Relaxed structures: P-3m1 MgI2(0001) on P63/mmc SrCuAs(11-20)

4 cells of MgI2(0001) on 1 of SrCuAs(11-20), with [1-100] along [1-100]; the film is strained by +2.4% and +2.1% in the plane and −1.1% along its normal. The learned potential PET-MAD placed the film on the substrate, for up to three pairs of terminations. DFT then relaxed up to 6 Å on each side of the interface, with the rest of the substrate held and the rest of the film rigid, and the same atoms of each slab alone.

The interface (22 As, 22 Cu, 24 I, 12 Mg and 22 Sr atoms), relaxed in r2SCAN+rVV10:
102
Lattice="7.3473 0 0 0 8.5123 0 0 0 56" pbc="T T F"
As 2.3 2.123 7.439
As 5.05 6.378 7.44
Sr 0 4.257 7.476
Sr 0.003 8.511 7.477
Cu 4.589 2.126 7.803
Cu 2.756 6.377 7.802
Cu 1.273 2.129 9.596
As 6.165 2.127 9.566
Sr 3.673 4.254 9.607
As 1.184 6.384 9.572
Cu 6.076 6.385 9.598
Sr 3.672 8.511 9.603
Sr 7.346 0 11.715
As 2.443 2.125 11.724
Cu 4.895 2.128 11.704
Sr 0.001 4.254 11.716
Cu 2.455 6.385 11.706
As 4.906 6.382 11.725
Sr 3.674 0 13.818
Cu 1.225 2.128 13.818
As 6.123 2.128 13.818
Sr 3.674 4.256 13.818
As 1.225 6.384 13.818
Cu 6.123 6.384 13.818
Sr 0 0 15.938
As 2.449 2.128 15.938
Cu 4.898 2.128 15.938
Sr 0 4.256 15.938
Cu 2.449 6.384 15.938
As 4.898 6.384 15.938
Sr 3.674 0 18.059
Cu 1.225 2.128 18.059
As 6.123 2.128 18.059
Sr 3.674 4.256 18.059
As 1.225 6.384 18.059
Cu 6.123 6.384 18.059
Sr 0 0 20.18
As 2.449 2.128 20.18
Cu 4.898 2.128 20.18
Sr 0 4.256 20.18
Cu 2.449 6.384 20.18
As 4.898 6.384 20.18
Sr 3.674 0 22.301
Cu 1.225 2.128 22.301
As 6.123 2.128 22.301
Sr 3.674 4.256 22.301
As 1.225 6.384 22.301
Cu 6.123 6.384 22.301
Sr -0.001 0 24.419
As 2.444 2.128 24.383
Cu 4.896 2.128 24.421
Sr -0.001 4.256 24.419
Cu 2.45 6.384 24.422
As 4.902 6.384 24.384
Sr 3.673 0 26.51
Cu 1.258 2.128 26.49
As 6.179 2.128 26.55
Sr 3.673 4.256 26.51
Cu 6.086 6.384 26.493
As 1.165 6.384 26.553
Cu 4.622 2.128 28.318
Cu 2.723 6.384 28.319
As 2.329 2.127 28.619
As 5.015 6.384 28.624
Sr 0 0.003 28.671
Sr 0 4.253 28.671
I 7.203 2.116 31.815
I 3.573 4.252 31.84
I 7.342 6.372 31.836
I 3.57 8.491 31.838
Mg 4.769 2.113 33.45
Mg 4.769 6.372 33.429
Mg 1.223 4.262 33.537
Mg 1.222 8.482 33.537
I 6.067 4.254 35.066
I 6.068 8.486 35.068
I 2.362 2.116 35.152
I 2.397 6.372 35.188
I 7.284 2.118 38.636
I 3.61 4.246 38.636
I 7.284 6.374 38.636
I 3.61 8.502 38.636
Mg 4.836 2.119 40.271
Mg 1.163 4.247 40.271
Mg 4.836 6.375 40.271
Mg 1.163 8.503 40.271
I 2.387 2.118 41.906
I 6.061 4.245 41.906
I 2.387 6.374 41.906
I 6.061 8.502 41.906
I 7.278 2.11 45.424
I 3.604 4.239 45.424
I 7.278 6.367 45.424
I 3.604 8.495 45.424
Mg 4.83 2.111 47.054
Mg 1.157 4.239 47.054
Mg 4.83 6.367 47.054
Mg 1.157 8.495 47.054
I 2.383 2.111 48.676
I 6.057 4.239 48.676
I 2.383 6.367 48.676
I 6.057 8.495 48.676

The strained slab of P-3m1 MgI2(0001) alone (24 I and 12 Mg atoms), relaxed in r2SCAN+rVV10:
36
Lattice="7.3473 0 0 0 8.5123 0 0 0 30.24" pbc="T T F"
I 7.261 2.121 6.718
I 3.587 4.25 6.715
I 7.263 6.378 6.719
I 3.59 8.505 6.717
Mg 4.812 2.124 8.341
Mg 1.141 4.248 8.344
Mg 4.815 6.378 8.344
Mg 1.141 8.506 8.343
I 2.366 2.12 9.977
I 6.04 4.246 9.975
I 2.365 6.376 9.975
I 6.04 8.505 9.973
I 7.262 2.121 13.484
I 3.588 4.249 13.484
I 7.262 6.377 13.484
I 3.588 8.505 13.484
Mg 4.814 2.122 15.119
Mg 1.141 4.25 15.119
Mg 4.814 6.378 15.119
Mg 1.141 8.507 15.119
I 2.365 2.121 16.755
I 6.039 4.249 16.755
I 2.365 6.377 16.755
I 6.039 8.505 16.755
I 7.256 2.114 20.273
I 3.582 4.242 20.273
I 7.256 6.37 20.273
I 3.582 8.498 20.273
Mg 4.809 2.114 21.902
Mg 1.135 4.242 21.902
Mg 4.809 6.371 21.902
Mg 1.135 8.499 21.902
I 2.361 2.114 23.525
I 6.035 4.242 23.525
I 2.361 6.37 23.525
I 6.035 8.498 23.525
